Relaxed structures: Ag(111) on In2O3(01−12) (corundum structure)

The metal film is strained to fit the substrate, and the learned potential PET-MAD placed it. DFT then relaxed the substrate's upper half and the film's two nearest planes, with the rest of the film rigid.

The interface (52 Ag, 36 In and 54 O atoms), relaxed in r2SCAN+rVV10:
142
Lattice="5.4973 5.7782 0 -10.9946 5.7782 0 0 0 30.6394" pbc="T T F"
O 0.818 1.825 5.5
O -3.57 4.714 5.5
O 1.928 4.714 5.5
O -4.679 7.603 5.5
O 0.818 7.603 5.5
O -3.57 10.492 5.5
In -5.377 3.78 5.866
In 0.12 3.78 5.866
In -8.369 6.669 5.866
In -2.872 6.669 5.866
In 2.625 6.669 5.866
In -5.377 9.558 5.866
O -1.636 2.499 6.536
O -6.613 5.388 6.536
O -1.116 5.388 6.536
O 4.381 5.388 6.536
O -7.133 8.277 6.536
O -1.636 8.277 6.536
In -0.019 1.202 7.462
In -2.733 4.092 7.462
In 2.764 4.092 7.462
In -5.516 6.981 7.462
In -0.019 6.981 7.462
In -2.733 9.87 7.462
O -4.676 3.287 7.88
O 0.821 3.287 7.88
O -9.07 6.176 7.88
O -3.573 6.176 7.88
O 1.924 6.176 7.88
O -4.676 9.066 7.88
O -0.824 1.434 9.427
O -7.424 4.324 9.427
O -1.926 4.324 9.427
O 3.571 4.324 9.427
O -6.321 7.213 9.427
O -0.824 7.213 9.427
In -5.497 3.504 9.801
In 0 3.504 9.801
In -8.248 6.393 9.801
In -2.75 6.393 9.801
In 2.747 6.393 9.801
In -5.497 9.283 9.801
O -3.869 2.204 10.639
O 1.629 2.204 10.639
O -4.378 5.093 10.639
O 1.12 5.093 10.639
O -3.868 7.982 10.639
O -4.378 10.871 10.639
In -0.003 0.901 11.478
In -2.746 3.792 11.483
In 2.747 3.792 11.484
In -5.498 6.68 11.478
In 0.001 6.683 11.484
In -2.741 9.567 11.476
O -0.815 2.972 11.833
O -7.428 5.862 11.826
O -1.928 5.862 11.831
O 3.564 5.858 11.833
O -6.317 8.749 11.828
O -0.807 8.752 11.835
O 0.801 1.118 13.427
O -3.533 4.014 13.444
O 1.948 4.011 13.445
O -4.689 6.897 13.424
O 0.816 6.904 13.435
O -3.551 9.788 13.417
In -5.473 3.216 13.79
In 0.01 3.2 13.79
In -8.249 6.104 13.776
In -2.745 6.101 13.786
In 2.749 6.092 13.79
In -5.491 8.988 13.776
O -1.622 1.897 14.667
O -6.615 4.796 14.653
O -1.106 4.796 14.672
O 4.37 4.785 14.669
O -7.118 7.683 14.661
O -1.609 7.684 14.657
In -2.769 9.297 15.44
In 0.025 0.616 15.463
In -2.748 3.528 15.487
In 2.725 3.515 15.485
In -5.465 6.411 15.454
In 0.045 6.417 15.46
O 0.829 2.621 15.806
O -4.657 2.653 15.821
O -9.079 5.505 15.763
O -3.561 5.545 15.811
O 1.936 5.536 15.839
O -4.654 8.406 15.769
Ag -2.663 1.601 17.943
Ag -3.123 6.461 17.924
Ag 0.236 2.057 18.028
Ag -4.502 3.727 17.988
Ag -1.441 4.251 18.033
Ag 4.476 5.14 18.022
Ag -9.024 5.608 18.043
Ag -4.869 8.668 18.027
Ag 1.525 4.735 18.071
Ag -7.739 8.261 18.109
Ag -1.879 9.115 18.138
Ag -6.153 5.972 18.156
Ag -0.265 6.877 18.186
Ag -1.381 2.524 20.35
Ag -3.103 4.731 20.321
Ag -10.669 6.105 20.338
Ag 1.59 2.977 20.365
Ag -6.011 4.273 20.411
Ag -0.109 5.167 20.395
Ag 2.872 5.646 20.371
Ag -7.738 6.515 20.409
Ag -4.744 6.975 20.36
Ag -1.866 7.377 20.4
Ag 1.19 7.849 20.368
Ag -6.418 9.208 20.386
Ag -3.522 9.644 20.368
Ag -1.317 0.822 22.684
Ag -3.008 3.045 22.684
Ag -0.048 3.489 22.684
Ag 2.912 3.933 22.684
Ag -7.66 4.822 22.684
Ag -4.7 5.267 22.684
Ag -1.74 5.711 22.684
Ag 1.22 6.156 22.684
Ag -9.351 7.045 22.684
Ag -6.391 7.489 22.684
Ag -3.431 7.934 22.684
Ag -0.471 8.378 22.684
Ag -5.123 10.156 22.684
Ag 0.093 1.859 25.037
Ag -4.559 3.637 25.037
Ag -1.599 4.082 25.037
Ag 1.361 4.526 25.037
Ag 4.321 4.971 25.037
Ag -9.21 5.415 25.037
Ag -6.25 5.859 25.037
Ag -3.29 6.304 25.037
Ag -0.33 6.748 25.037
Ag 2.63 7.193 25.037
Ag -7.942 8.082 25.037
Ag -4.982 8.526 25.037
Ag -2.022 8.971 25.037

The substrate's slab alone (36 In and 54 O atoms), relaxed in r2SCAN+rVV10:
90
Lattice="5.4973 5.7782 0 -10.9946 5.7782 0 0 0 30.6394" pbc="T T F"
O 0.818 1.825 5.5
O -3.57 4.714 5.5
O 1.928 4.714 5.5
O -4.679 7.603 5.5
O 0.818 7.603 5.5
O -3.57 10.492 5.5
In -5.377 3.78 5.866
In 0.12 3.78 5.866
In -8.369 6.669 5.866
In -2.872 6.669 5.866
In 2.625 6.669 5.866
In -5.377 9.558 5.866
O -1.636 2.499 6.536
O -6.613 5.388 6.536
O -1.116 5.388 6.536
O 4.381 5.388 6.536
O -7.133 8.277 6.536
O -1.636 8.277 6.536
In -0.019 1.202 7.462
In -2.733 4.092 7.462
In 2.764 4.092 7.462
In -5.516 6.981 7.462
In -0.019 6.981 7.462
In -2.733 9.87 7.462
O -4.676 3.287 7.88
O 0.821 3.287 7.88
O -9.07 6.176 7.88
O -3.573 6.176 7.88
O 1.924 6.176 7.88
O -4.676 9.066 7.88
O -0.824 1.434 9.427
O -7.424 4.324 9.427
O -1.926 4.324 9.427
O 3.571 4.324 9.427
O -6.321 7.213 9.427
O -0.824 7.213 9.427
In -5.497 3.504 9.801
In 0 3.504 9.801
In -8.248 6.393 9.801
In -2.75 6.393 9.801
In 2.747 6.393 9.801
In -5.497 9.283 9.801
O -3.869 2.204 10.639
O 1.629 2.204 10.639
O -4.378 5.093 10.639
O 1.12 5.093 10.639
O -3.868 7.982 10.639
O -4.378 10.871 10.639
In -0.001 0.904 11.472
In -2.75 3.793 11.472
In 2.748 3.793 11.472
In -5.498 6.682 11.472
In -0.001 6.682 11.472
In -2.75 9.571 11.472
O -0.824 2.974 11.845
O -7.424 5.862 11.845
O -1.927 5.862 11.845
O 3.571 5.862 11.845
O -6.321 8.752 11.845
O -0.824 8.752 11.845
O 0.82 1.12 13.392
O -3.573 4.009 13.392
O 1.925 4.009 13.392
O -4.677 6.898 13.392
O 0.82 6.898 13.392
O -3.573 9.787 13.392
In -5.516 3.205 13.81
In -0.019 3.205 13.81
In -8.231 6.094 13.81
In -2.734 6.094 13.81
In 2.763 6.094 13.81
In -5.516 8.983 13.81
O -1.636 1.908 14.735
O -6.614 4.797 14.736
O -1.117 4.797 14.736
O 4.38 4.797 14.736
O -7.134 7.686 14.735
O -1.636 7.686 14.735
In 0.119 0.627 15.405
In -2.873 3.516 15.405
In 2.625 3.516 15.405
In -5.378 6.405 15.405
In 0.119 6.405 15.405
In -2.873 9.294 15.405
O -4.681 2.584 15.771
O 0.817 2.584 15.771
O -9.068 5.473 15.771
O -3.57 5.473 15.771
O 1.927 5.473 15.771
O -4.681 8.362 15.771

The strained film alone (52 Ag atoms), relaxed in r2SCAN+rVV10:
52
Lattice="5.4973 5.7782 0 -10.9946 5.7782 0 0 0 30.6394" pbc="T T F"
Ag -2.61 1.62 18.153
Ag 0.35 2.065 18.153
Ag -4.301 3.842 18.153
Ag -1.341 4.287 18.153
Ag 1.619 4.731 18.153
Ag 4.579 5.176 18.153
Ag -8.953 5.62 18.153
Ag -5.993 6.065 18.153
Ag -3.033 6.509 18.153
Ag -0.073 6.954 18.153
Ag -7.684 8.287 18.153
Ag -4.724 8.732 18.153
Ag -1.764 9.176 18.153
Ag -1.266 2.578 20.473
Ag 1.694 3.022 20.473
Ag -5.917 4.356 20.473
Ag -2.957 4.8 20.473
Ag 0.003 5.245 20.473
Ag 2.963 5.689 20.473
Ag -10.569 6.134 20.473
Ag -7.609 6.578 20.473
Ag -4.649 7.023 20.473
Ag -1.689 7.467 20.473
Ag 1.271 7.912 20.473
Ag -6.34 9.245 20.473
Ag -3.38 9.69 20.473
Ag -1.211 0.882 22.777
Ag -2.902 3.104 22.777
Ag 0.058 3.549 22.777
Ag 3.018 3.993 22.777
Ag -7.554 4.882 22.777
Ag -4.594 5.327 22.777
Ag -1.634 5.771 22.777
Ag 1.326 6.215 22.777
Ag -9.245 7.104 22.777
Ag -6.285 7.549 22.777
Ag -3.325 7.993 22.777
Ag -0.365 8.438 22.777
Ag -5.017 10.216 22.777
Ag -2.761 1.474 25.13
Ag 0.199 1.919 25.13
Ag -4.453 3.697 25.13
Ag -1.493 4.141 25.13
Ag 1.467 4.586 25.13
Ag 4.428 5.03 25.13
Ag -9.104 5.475 25.13
Ag -6.144 5.919 25.13
Ag -3.184 6.364 25.13
Ag -0.224 6.808 25.13
Ag -7.836 8.142 25.13
Ag -4.876 8.586 25.13
Ag -1.915 9.03 25.13
